Relaxed structures from a DFT study of interstitial H in amorphous InGaZnO4 of low density (4.75 g/cm³)

They can include metastable forms and reference structures, such as a clean host or a free molecule. Learned potentials proposed many of the starting structures, and made any amorphous part.

A periodic cell (Ga24HIn24O96Zn24, charge +1), relaxed in HSE06:
169
Lattice="13.9184 0 0 0 13.9184 0 0 0 13.9184" pbc="T T T"
O 4.203 0.529 0.01
O 6.451 2.151 0.103
Zn 3.832 7.351 0.082
In 13.293 4.261 0.179
O 1.971 6.742 0.214
Ga 10.363 10.694 0.442
O 12.237 11.546 0.482
O 13.329 8.731 0.623
O 5.914 11.817 0.567
O 9.755 12.488 0.551
O 0.533 0.275 0.653
In 0.327 10.581 0.816
In 6.086 0.118 0.951
O 11.413 0.677 1.019
O 9.077 2.912 0.98
O 6.667 5.211 1.078
O 10.429 7.014 1.27
In 7.085 10.368 1.334
O 13.35 5.756 1.529
Ga 13.133 1.096 1.623
O 12.741 2.895 1.611
Zn 7.312 3.435 1.559
In 0.647 7.391 1.708
O 4.637 7.838 1.762
O 7.478 8.444 1.821
O 2.398 12.409 1.933
Zn 9.748 13.797 2.001
In 10.725 2.796 2.126
O 1.921 9.157 2.15
O 10.358 10.041 2.201
O 7.767 0.299 2.313
Zn 11.722 5.995 2.431
In 6.372 6.743 2.424
Zn 11.975 11.424 2.448
In 9.352 8.022 2.717
O 13.834 11.093 2.78
Ga 3.577 8.788 2.87
O 5.27 13.271 2.903
O 7.805 11.424 3.021
Ga 3.828 12.185 3.046
O 13.382 0.507 3.323
O 10.829 4.471 3.291
O 10.671 12.505 3.287
O 4.509 10.43 3.379
O 7.329 3.268 3.495
Ga 6.986 12.98 3.519
O 10.247 1.319 3.558
O 8.255 6.282 3.587
In 0.806 12.867 3.571
O 13.858 7.867 3.674
Zn 0.766 9.578 3.741
Ga 9.492 11.013 3.754
O 5.486 5.703 3.991
O 10.916 7.014 4.018
In 8.31 1.655 4.217
Ga 9.799 5.536 4.333
O 9.043 9.255 4.342
O 3.426 8.012 4.531
O 2.699 12.626 4.518
In 11.736 13.807 4.578
Zn 12.293 8.096 4.704
In 7.062 4.713 4.961
O 7.413 13.876 5.019
Ga 5.287 9.998 5.052
O 13.346 12.544 5.139
O 6.257 8.428 5.244
O 1.287 10.198 5.504
O 9.864 11.423 5.524
In 4.928 6.788 5.634
Ga 7.875 9.241 5.728
O 6.825 10.868 5.692
O 9.042 4.864 5.846
Ga 2.609 11.503 5.934
O 12.113 9.477 5.957
O 7.698 2.404 6.175
O 3.959 10.295 6.242
Zn 13.385 10.979 6.216
O 10.794 0.308 6.319
In 2.501 8.625 6.314
Ga 10.561 10.119 6.628
O 6.243 5.562 6.729
In 6.818 0.658 6.927
Zn 9.699 12.773 6.923
O 9.044 9.128 7.149
O 5.317 12.979 7.055
O 3.707 7.218 7.217
Ga 6.687 11.765 7.302
In 8.938 3.528 7.401
O 2.289 12.109 7.61
O 7.986 13.008 7.704
Zn 11.371 1.16 7.872
O 13.621 11.166 8.09
O 10.568 11.298 8.133
Zn 3.783 13.166 8.078
O 10.523 2.739 8.324
O 1.968 9.072 8.274
Zn 5.991 5.792 8.616
O 6.926 10.466 8.586
Ga 1.372 10.769 8.629
O 6.001 1.305 8.676
Zn 8.904 10.282 8.803
Zn 3.609 8.139 8.937
H 8.253 6.908 9.03
Zn 12.282 12.157 9.052
O 12.301 0.235 9.22
O 8.035 3.492 9.268
O 5.268 4.195 9.454
Ga 6.4 2.803 9.65
O 7.598 6.588 9.658
O 3.572 0.029 9.778
O 4.717 6.829 10.016
Zn 5.613 0.08 10.128
O 4.349 9.582 10.127
Ga 5.954 10.487 10.125
Zn 9.867 2.975 10.205
O 0.587 2.157 10.276
Zn 2.364 1.39 10.392
O 10.049 5.069 10.41
O 1.75 11.112 10.401
Ga 12.761 1.463 10.506
O 9.437 9.864 10.579
O 5.989 12.215 10.724
O 12.477 11.176 10.75
O 11.818 2.985 10.873
In 4.065 4.932 10.91
O 2.126 5.616 10.944
Ga 8.487 5.702 11.046
Zn 2.673 12.708 10.971
O 6.018 1.784 11.262
O 3.131 2.917 11.317
Ga 10.828 10.802 11.323
In 1.151 3.819 11.415
In 11.812 5.034 11.397
Ga 5.028 8.047 11.408
O 6.505 9.269 11.46
Zn 0.203 10.7 11.556
Zn 3.064 10.174 11.686
O 0.088 8.688 11.829
O 9.038 2.091 11.863
O 10.222 12.446 11.872
O 1.931 0.243 12.117
O 12.833 0.507 12.131
In 8.433 8.954 12.132
O 7.64 4.605 12.231
O 13.712 5.243 12.209
In 1.4 7.122 12.175
O 3.279 8.347 12.245
O 11.636 7.029 12.333
O 8.846 6.988 12.445
O 3.705 11.866 12.435
Ga 7.441 1.553 12.494
Zn 5.603 12.182 12.625
O 4.753 4.36 12.803
Ga 0.486 1.053 12.912
In 4.529 2.298 12.859
O 5.486 6.974 12.881
Ga 12.503 8.505 12.903
O 10.995 9.67 12.875
Zn 8.586 12.445 12.916
O 7.159 13.68 12.945
Zn 9.375 3.507 13.124
O 1.202 11.365 13.147
O 0.661 2.857 13.212
Ga 6.266 5.333 13.242
In 11.526 13.282 13.316
O 10.938 4.678 13.368
Ga 10.32 6.474 13.498
O 8.5 10.379 13.633
In 2.547 13.017 13.865

A periodic cell (Ga24HIn24O96Zn24, charge +1), relaxed in r2SCAN:
169
Lattice="13.9184 0 0 0 13.9184 0 0 0 13.9184" pbc="T T T"
O 6.369 2.161 0.069
O 1.532 6.209 0.319
Ga 10.333 10.698 0.437
O 12.26 11.48 0.421
In 0.181 4.413 0.508
O 9.803 12.523 0.518
O 5.815 11.806 0.562
O 13.245 8.662 0.734
In 0.358 10.461 0.756
O 0.6 0.235 0.922
O 8.959 2.618 0.928
In 6.093 0.115 0.959
O 11.439 0.74 0.979
O 6.655 5.161 1.095
O 10.423 7.128 1.279
In 7.033 10.375 1.335
O 12.857 2.971 1.483
Zn 7.274 3.362 1.53
O 4.622 7.795 1.636
Ga 13.107 1.184 1.667
In 10.764 2.904 1.803
O 7.444 8.453 1.849
O 2.6 12.28 1.768
In 0.593 7.349 1.855
Zn 9.746 13.897 1.919
O 13.406 5.634 2.008
O 1.901 9.14 2.089
O 10.391 10.072 2.2
O 7.789 0.31 2.297
Zn 11.629 5.985 2.348
In 6.361 6.715 2.434
Zn 12.015 11.483 2.371
O 13.895 11.236 2.726
In 9.328 8.053 2.76
Ga 3.588 8.767 2.77
O 7.858 11.444 2.968
Ga 3.948 12.133 2.993
In 1.008 13.073 2.973
O 5.335 13.287 2.95
O 10.669 4.466 3.112
O 4.612 10.383 3.247
O 10.718 12.566 3.209
O 13.384 0.495 3.36
O 10.325 1.411 3.441
O 7.269 3.234 3.445
Ga 7.065 12.989 3.538
O 8.225 6.299 3.6
Zn 0.785 9.717 3.695
Ga 9.544 11.06 3.713
O 0.007 7.999 3.802
O 5.461 5.7 4.012
O 10.9 6.989 4.02
In 8.398 1.705 4.152
Ga 9.778 5.511 4.29
O 2.66 12.657 4.323
O 9.092 9.316 4.364
In 11.645 0 4.524
O 3.516 8.083 4.47
Zn 12.272 8.073 4.675
In 7.057 4.646 4.941
Ga 5.286 9.977 4.983
O 7.596 13.877 5.013
O 6.287 8.434 5.244
O 13.26 12.646 5.396
O 1.266 10.285 5.468
O 9.951 11.534 5.465
O 6.826 10.911 5.59
In 4.988 6.784 5.694
Ga 7.879 9.281 5.718
O 9.094 4.78 5.797
Ga 2.568 11.621 5.819
O 12.079 9.476 5.912
O 7.651 2.457 6.108
O 3.938 10.417 6.108
H 13.597 13.165 6.14
In 2.527 8.694 6.238
Zn 13.387 10.835 6.222
O 10.786 0.426 6.326
Ga 10.555 10.191 6.586
O 6.329 5.51 6.709
In 6.852 0.682 6.878
Zn 9.704 12.843 6.888
O 5.34 13.02 6.96
O 9.055 9.221 7.123
O 3.736 7.321 7.191
Ga 6.701 11.783 7.221
In 8.884 3.529 7.408
O 2.27 12.196 7.523
O 7.999 13.017 7.682
Zn 11.291 1.053 8.017
O 13.648 11.247 8.046
Zn 3.841 13.115 8.042
O 10.591 11.364 8.102
O 1.94 9.108 8.186
O 10.251 2.521 8.47
O 6.941 10.476 8.487
Zn 6.438 5.45 8.599
Ga 1.401 10.807 8.574
O 6.075 1.295 8.672
Zn 8.901 10.328 8.784
Zn 3.608 8.236 8.931
O 7.755 3.841 9.129
Zn 12.271 12.101 9.065
O 12.297 0.167 9.317
O 5.119 4.202 9.396
Ga 6.275 2.828 9.644
O 4.283 9.858 9.845
O 3.638 13.864 9.764
Ga 5.958 10.512 10.033
Zn 5.685 0.037 10.097
O 7.219 6.56 10.058
O 4.429 6.969 10.153
O 0.619 2.041 10.313
Zn 9.9 2.869 10.326
Zn 2.4 1.277 10.408
O 1.742 11.03 10.367
O 9.515 9.9 10.524
Ga 12.832 1.347 10.629
O 9.999 4.891 10.613
O 6.195 12.216 10.703
In 3.948 4.997 10.849
O 12.555 11.143 10.76
Zn 2.753 12.558 10.879
O 11.819 2.83 10.968
O 1.973 5.555 10.982
Ga 5.923 7.529 11.007
Ga 8.421 5.636 11.084
O 5.963 1.769 11.236
O 3.142 2.865 11.226
O 6.643 9.229 11.246
Ga 10.899 10.798 11.312
In 1.139 3.7 11.469
Zn 3.231 9.92 11.495
Zn 0.269 10.571 11.567
O 8.97 2.016 11.823
In 11.734 4.793 11.758
O 10.296 12.458 11.841
O 13.89 8.622 11.928
O 2.031 0.121 12.135
In 8.562 8.987 12.109
O 13.035 0.48 12.294
O 7.574 4.487 12.278
In 1.299 7.022 12.311
O 3.859 11.662 12.259
O 13.668 4.993 12.402
Ga 7.367 1.526 12.473
O 11.599 6.873 12.499
O 8.768 6.979 12.468
O 2.899 8.387 12.556
Zn 5.729 12.132 12.575
In 4.443 2.297 12.828
O 4.646 4.397 12.779
O 5.733 6.978 12.778
O 10.91 9.608 12.871
Zn 8.652 12.494 12.857
Ga 12.405 8.408 13.002
O 7.173 13.655 12.969
Ga 0.713 0.968 13.113
Zn 9.105 3.477 13.131
O 1.214 11.373 13.139
Ga 6.207 5.244 13.266
In 11.603 13.265 13.316
O 1.114 2.755 13.396
O 10.597 4.611 13.591
Ga 10.156 6.427 13.577
O 8.463 10.427 13.624
Zn 4.174 7.693 13.724
In 2.808 12.766 13.699
O 4.239 0.46 13.878

A periodic cell (Ga24HIn24O96Zn24, charge +1), relaxed in HSE06:
169
Lattice="13.9184 0 0 0 13.9184 0 0 0 13.9184" pbc="T T T"
O 6.385 2.153 0.051
O 1.493 6.214 0.308
Ga 10.357 10.696 0.439
O 12.266 11.496 0.44
In 0.14 4.419 0.5
O 5.871 11.795 0.544
O 9.813 12.513 0.533
O 13.268 8.676 0.709
In 0.351 10.475 0.76
In 6.101 0.108 0.926
O 0.591 0.26 0.939
O 11.442 0.727 1.018
O 8.974 2.679 0.963
O 6.615 5.163 1.098
O 10.411 7.104 1.296
In 7.082 10.377 1.326
O 12.829 2.977 1.508
Zn 7.263 3.375 1.546
O 4.623 7.81 1.646
Ga 13.105 1.2 1.693
In 0.576 7.351 1.841
O 2.601 12.314 1.758
In 10.753 2.887 1.878
O 7.443 8.454 1.851
Zn 9.749 13.873 1.948
O 13.397 5.64 1.997
O 1.897 9.127 2.092
O 10.39 10.077 2.205
O 7.78 0.307 2.272
Zn 11.621 5.969 2.379
In 6.351 6.722 2.422
Zn 12.014 11.481 2.389
O 13.906 11.246 2.72
In 9.318 8.036 2.76
Ga 3.579 8.764 2.78
O 5.324 13.28 2.908
O 7.859 11.45 2.967
Ga 3.935 12.137 2.991
In 1.009 13.083 2.962
O 10.684 4.452 3.173
O 10.723 12.559 3.246
O 4.581 10.389 3.269
O 13.393 0.498 3.379
O 10.298 1.401 3.477
O 7.248 3.232 3.468
Ga 7.047 12.995 3.505
O 8.221 6.282 3.588
Zn 0.777 9.705 3.685
Ga 9.534 11.045 3.72
O 13.901 7.995 3.777
O 5.459 5.724 4.003
O 10.883 6.987 4.041
In 8.366 1.698 4.158
Ga 9.77 5.514 4.312
O 9.055 9.301 4.346
O 2.643 12.653 4.314
In 11.657 0 4.534
O 3.494 8.075 4.474
Zn 12.278 8.041 4.707
In 7.044 4.673 4.925
Ga 5.276 9.976 4.993
O 7.533 13.887 4.983
O 6.265 8.432 5.269
O 13.25 12.628 5.399
O 1.259 10.266 5.462
O 9.928 11.489 5.474
O 6.815 10.893 5.603
In 4.969 6.78 5.689
Ga 7.867 9.27 5.72
O 9.059 4.803 5.812
Ga 2.547 11.608 5.803
O 12.076 9.45 5.938
O 7.689 2.417 6.116
O 3.919 10.412 6.1
H 13.589 13.141 6.14
In 2.528 8.693 6.241
Zn 13.383 10.817 6.234
O 10.839 0.386 6.346
Ga 10.549 10.161 6.595
O 6.294 5.495 6.691
In 6.846 0.672 6.87
Zn 9.734 12.817 6.895
O 5.346 13.012 6.981
O 9.05 9.187 7.118
O 3.712 7.303 7.176
Ga 6.714 11.786 7.22
In 8.888 3.523 7.393
O 2.263 12.193 7.501
O 8.01 13.026 7.648
Zn 11.329 1.102 8.008
O 13.66 11.251 8.05
Zn 3.813 13.144 8.014
O 10.595 11.338 8.099
O 1.942 9.108 8.177
O 10.279 2.565 8.447
O 6.961 10.491 8.492
O 6.047 1.284 8.647
Zn 6.436 5.427 8.588
Ga 1.409 10.805 8.568
Zn 8.917 10.298 8.787
Zn 3.606 8.207 8.926
O 7.735 3.812 9.086
Zn 12.288 12.113 9.067
O 12.308 0.187 9.319
O 5.101 4.186 9.385
Ga 6.258 2.813 9.61
O 4.303 9.818 9.849
O 3.609 13.869 9.75
Ga 5.963 10.5 10.021
Zn 5.66 0.034 10.082
O 7.222 6.545 10.054
O 4.434 6.942 10.158
O 0.611 2.059 10.335
Zn 9.905 2.895 10.311
Zn 2.39 1.291 10.416
O 1.758 11.031 10.357
O 9.529 9.918 10.541
Ga 12.825 1.36 10.643
O 10.004 4.922 10.585
O 6.162 12.207 10.688
In 3.945 4.98 10.84
O 12.562 11.14 10.753
Zn 2.743 12.569 10.887
O 11.812 2.843 10.958
O 1.981 5.545 11.01
Ga 5.928 7.517 10.997
Ga 8.441 5.666 11.096
O 5.969 1.768 11.215
O 6.657 9.216 11.227
O 3.136 2.862 11.258
Ga 10.916 10.809 11.328
In 1.137 3.703 11.493
Zn 3.243 9.927 11.491
Zn 0.283 10.571 11.554
In 11.729 4.807 11.733
O 8.967 2.043 11.82
O 0.004 8.612 11.912
O 10.328 12.466 11.871
In 8.561 9.002 12.095
O 2.008 0.122 12.152
O 13.017 0.505 12.317
O 7.607 4.526 12.296
In 1.334 7.035 12.313
O 3.848 11.673 12.269
Ga 7.371 1.526 12.448
O 13.648 4.967 12.396
O 11.621 6.889 12.493
O 8.804 7.015 12.456
O 2.925 8.388 12.555
Zn 5.724 12.13 12.565
O 4.676 4.391 12.749
In 4.472 2.301 12.819
O 5.753 6.984 12.772
O 10.952 9.627 12.875
Zn 8.675 12.505 12.871
O 7.187 13.658 12.943
Ga 12.435 8.417 12.977
Ga 0.7 0.982 13.126
Zn 9.126 3.484 13.145
O 1.209 11.374 13.149
Ga 6.218 5.25 13.259
In 11.612 13.275 13.348
O 1.087 2.767 13.416
O 10.606 4.643 13.549
Ga 10.183 6.449 13.569
O 8.495 10.413 13.62
Zn 4.209 7.713 13.725
In 2.802 12.778 13.695
O 4.256 0.459 13.849

A periodic cell (Ga24HIn24O96Zn24, charge +1), relaxed in r2SCAN:
169
Lattice="13.9184 0 0 0 13.9184 0 0 0 13.9184" pbc="T T T"
O 4.132 0.528 0.031
O 6.338 2.172 0.106
O 12.365 11.899 0.227
O 1.472 6.204 0.317
In 0.088 4.404 0.43
Ga 10.102 10.709 0.398
O 9.74 12.533 0.431
O 0.686 0.307 0.645
O 13.501 8.789 0.643
O 5.794 11.784 0.598
In 1.275 10.177 0.77
O 11.431 0.76 0.933
O 9.01 2.642 0.936
In 6.028 0.121 0.986
O 6.668 5.122 1.139
O 10.438 7.11 1.313
In 6.957 10.326 1.379
O 12.903 2.883 1.451
Zn 7.31 3.327 1.547
Ga 13.197 1.071 1.56
O 2.615 11.872 1.616
O 4.649 7.66 1.698
In 10.82 2.762 1.872
In 0.478 7.284 1.869
O 7.434 8.432 1.91
Zn 9.766 13.813 1.924
O 13.317 5.569 1.958
O 10.441 10.034 2.072
Zn 12.168 11.309 2.101
O 7.759 0.262 2.293
O 1.999 8.891 2.266
Zn 11.561 5.894 2.386
In 6.394 6.645 2.499
O 0.091 11.002 2.539
In 9.327 8.008 2.782
Ga 3.693 8.586 2.911
O 7.916 11.415 2.946
Ga 3.924 11.975 2.872
O 5.29 13.174 2.941
O 10.864 12.435 3.025
O 10.641 4.361 3.149
O 13.384 0.426 3.251
O 4.671 10.257 3.263
O 10.302 1.255 3.421
O 7.288 3.168 3.457
In 0.733 12.744 3.534
Ga 7.042 12.928 3.526
O 8.242 6.273 3.6
Ga 9.655 11.06 3.629
O 13.794 7.904 3.798
Zn 0.68 9.595 3.765
O 5.491 5.654 4.105
O 10.879 6.911 4.061
In 8.403 1.623 4.158
Ga 9.751 5.435 4.309
O 9.207 9.34 4.344
O 2.694 12.477 4.283
In 11.691 13.707 4.501
O 3.603 7.967 4.613
Zn 12.179 8.057 4.764
In 7.025 4.515 4.997
Ga 5.345 9.929 5.007
O 7.528 13.835 5.014
O 13.315 12.452 5.104
O 6.389 8.411 5.256
O 10.054 11.612 5.382
O 1.331 10.178 5.488
O 6.854 10.918 5.584
Ga 7.959 9.323 5.677
O 9.063 4.718 5.814
In 5.094 6.769 5.803
Ga 2.644 11.517 5.843
O 12.117 9.483 5.971
O 7.587 2.429 6.115
O 10.731 0.434 6.205
O 4.024 10.345 6.169
Zn 13.434 10.921 6.222
In 2.597 8.637 6.343
Ga 10.615 10.288 6.577
O 6.385 5.441 6.781
Zn 9.632 12.886 6.817
In 6.784 0.658 6.886
O 5.288 12.996 6.971
O 9.088 9.343 7.108
Ga 6.651 11.762 7.228
O 3.871 7.341 7.332
In 8.816 3.5 7.438
O 2.292 12.107 7.529
O 7.957 12.996 7.676
Zn 11.255 1.063 7.877
O 13.621 11.174 8.085
O 10.584 11.471 8.074
Zn 3.796 13.113 8.073
O 1.949 9.077 8.261
O 10.161 2.45 8.475
O 6.897 10.505 8.544
Ga 1.38 10.779 8.616
O 6.033 1.294 8.695
Zn 6.454 5.447 8.665
Zn 8.895 10.442 8.763
Zn 12.293 12.197 9.012
Zn 3.585 8.252 9.056
O 12.313 0.263 9.188
O 7.724 3.817 9.183
O 5.091 4.245 9.439
Ga 6.214 2.834 9.667
O 3.587 13.905 9.762
O 4.229 9.869 10.012
Zn 5.619 0.06 10.144
O 7.149 6.583 10.127
Ga 5.911 10.536 10.089
O 0.598 2.175 10.206
Zn 2.379 1.383 10.348
Zn 9.847 2.925 10.32
O 4.323 7.048 10.373
O 1.701 11.067 10.408
Ga 12.786 1.504 10.454
O 9.939 4.982 10.538
O 9.522 9.955 10.498
O 11.799 2.992 10.835
O 12.499 11.343 10.779
O 6.063 12.232 10.79
In 3.929 5.025 10.916
Zn 2.666 12.637 10.922
O 1.971 5.688 11.009
Ga 8.383 5.671 11.135
Ga 5.887 7.56 11.106
O 3.11 2.949 11.222
O 5.912 1.801 11.269
O 6.626 9.25 11.277
Ga 10.852 10.93 11.295
In 1.08 3.84 11.361
In 11.693 4.954 11.649
Zn 3.152 10.018 11.623
Zn 0.18 10.656 11.569
O 10.103 12.562 11.733
O 13.857 8.687 11.809
O 8.946 2.045 11.851
O 1.936 0.24 12.021
In 8.561 9.008 12.042
O 12.888 0.641 12.124
O 7.557 4.522 12.329
O 13.614 5.131 12.328
In 1.207 7.098 12.359
O 3.631 11.79 12.42
Ga 7.33 1.566 12.506
O 8.756 7.027 12.488
O 11.593 7.052 12.512
Zn 5.516 12.163 12.651
O 4.622 4.42 12.838
Zn 8.495 12.504 12.812
Ga 0.571 1.12 12.904
In 4.386 2.331 12.859
O 5.672 7.008 12.877
O 10.947 9.786 12.894
Ga 12.46 8.568 13.025
O 2.682 8.687 12.976
O 7.055 13.692 12.977
In 11.389 13.494 13.131
O 1.034 2.87 13.245
Zn 9.138 3.514 13.159
O 0.891 11.504 13.222
Ga 6.184 5.257 13.33
O 10.608 4.703 13.478
Ga 10.185 6.506 13.574
O 8.35 10.403 13.595
Zn 4.1 7.705 13.792
H 13.302 11.787 13.811
In 2.497 13.029 13.798

A periodic cell (Ga24HIn24O96Zn24, charge +1), relaxed in HSE06:
169
Lattice="13.9184 0 0 0 13.9184 0 0 0 13.9184" pbc="T T T"
O 6.353 2.166 0.075
O 1.439 6.213 0.302
O 12.385 11.935 0.277
In 0.061 4.42 0.415
Ga 10.124 10.707 0.408
O 9.756 12.528 0.451
O 5.851 11.776 0.566
O 0.687 0.333 0.667
O 13.494 8.836 0.686
In 6.029 0.115 0.94
In 1.179 10.287 0.888
O 11.437 0.766 0.971
O 9.027 2.697 0.962
O 6.631 5.124 1.126
O 10.411 7.095 1.335
In 6.994 10.329 1.367
O 12.888 2.901 1.468
Zn 7.3 3.339 1.546
Ga 13.206 1.097 1.586
O 2.617 11.886 1.603
O 4.645 7.685 1.699
In 0.476 7.297 1.846
In 10.818 2.765 1.918
O 13.299 5.6 1.922
O 7.421 8.434 1.908
Zn 9.76 13.813 1.943
O 10.439 10.062 2.095
Zn 12.139 11.346 2.149
O 7.735 0.264 2.261
O 1.982 8.919 2.255
Zn 11.556 5.896 2.418
In 6.377 6.643 2.48
O 0.067 11.054 2.634
In 9.3 7.989 2.789
Ga 3.672 8.6 2.906
O 7.895 11.425 2.946
Ga 3.892 11.985 2.886
O 5.261 13.172 2.89
O 10.833 12.455 3.085
O 10.659 4.357 3.195
O 13.371 0.455 3.285
O 4.627 10.271 3.294
O 10.261 1.271 3.449
O 7.25 3.173 3.463
Ga 7.005 12.94 3.485
O 8.23 6.255 3.58
Ga 9.62 11.054 3.65
In 0.697 12.787 3.643
O 13.799 7.882 3.789
Zn 0.672 9.573 3.786
In 8.35 1.623 4.143
O 5.482 5.668 4.085
O 10.856 6.912 4.086
Ga 9.735 5.435 4.319
O 9.151 9.325 4.327
O 2.666 12.484 4.301
In 11.671 13.751 4.517
O 3.554 7.956 4.596
Zn 12.198 8.015 4.785
In 6.999 4.528 4.987
Ga 5.333 9.926 5.019
O 7.448 13.854 4.973
O 13.273 12.495 5.168
O 6.355 8.401 5.278
O 9.998 11.556 5.409
O 1.312 10.18 5.498
O 6.843 10.888 5.607
Ga 7.939 9.295 5.691
O 9.021 4.736 5.816
In 5.054 6.757 5.78
Ga 2.634 11.499 5.851
O 12.11 9.47 5.964
O 7.6 2.406 6.105
O 10.755 0.408 6.242
O 3.997 10.32 6.164
Zn 13.409 10.922 6.242
In 2.573 8.624 6.333
Ga 10.598 10.241 6.579
O 6.335 5.43 6.755
In 6.767 0.653 6.863
Zn 9.671 12.851 6.852
O 5.292 12.979 6.985
O 9.087 9.276 7.108
Ga 6.676 11.77 7.229
O 3.819 7.305 7.293
In 8.827 3.48 7.405
O 2.287 12.101 7.527
O 7.962 13.025 7.637
Zn 11.3 1.11 7.879
O 13.632 11.175 8.097
O 10.587 11.423 8.076
Zn 3.779 13.131 8.054
O 1.944 9.066 8.246
O 10.214 2.515 8.442
O 6.938 10.52 8.544
Zn 6.46 5.423 8.646
Ga 1.385 10.765 8.616
O 6.007 1.277 8.663
Zn 8.925 10.373 8.776
Zn 3.589 8.218 9.028
Zn 12.307 12.195 9.03
O 7.721 3.781 9.129
O 12.32 0.271 9.203
O 5.091 4.218 9.416
Ga 6.213 2.812 9.625
O 3.569 13.899 9.756
O 4.255 9.837 9.972
Zn 5.604 0.053 10.129
O 7.183 6.57 10.104
Ga 5.92 10.522 10.062
O 0.595 2.182 10.219
Zn 9.862 2.952 10.297
O 4.372 6.995 10.307
Zn 2.371 1.379 10.358
O 1.715 11.052 10.404
Ga 12.786 1.508 10.473
O 9.964 5.011 10.518
O 9.544 9.958 10.534
O 11.802 2.998 10.832
O 12.515 11.322 10.783
O 6.041 12.216 10.769
In 3.933 5 10.881
Zn 2.66 12.633 10.926
O 1.986 5.661 11.005
Ga 8.421 5.701 11.138
Ga 5.906 7.538 11.068
O 5.928 1.797 11.239
O 3.111 2.934 11.24
O 6.635 9.233 11.247
Ga 10.878 10.928 11.328
In 1.087 3.833 11.371
In 11.704 4.961 11.633
Zn 3.177 10.006 11.591
Zn 0.204 10.643 11.578
O 8.952 2.067 11.839
O 13.897 8.677 11.848
O 10.149 12.567 11.773
O 1.914 0.227 12.033
In 8.544 9.016 12.038
O 12.88 0.665 12.153
O 7.603 4.552 12.329
O 13.613 5.109 12.307
In 1.269 7.098 12.339
O 3.626 11.781 12.417
Ga 7.341 1.566 12.473
O 8.807 7.057 12.473
O 11.636 7.064 12.546
Zn 5.514 12.139 12.63
In 4.418 2.337 12.84
O 4.658 4.416 12.789
O 5.725 7.005 12.843
O 2.785 8.575 12.831
Zn 8.527 12.522 12.828
Ga 0.572 1.129 12.925
O 11.004 9.812 12.924
O 7.075 13.696 12.948
Ga 12.497 8.577 13.047
Zn 9.164 3.516 13.162
O 0.891 11.504 13.245
In 11.409 13.507 13.171
O 1.015 2.882 13.254
Ga 6.208 5.257 13.303
O 10.622 4.725 13.445
Ga 10.216 6.522 13.577
O 8.384 10.387 13.598
Zn 4.163 7.701 13.777
H 13.304 11.816 13.834
In 2.51 13.032 13.789
O 4.144 0.535 13.917
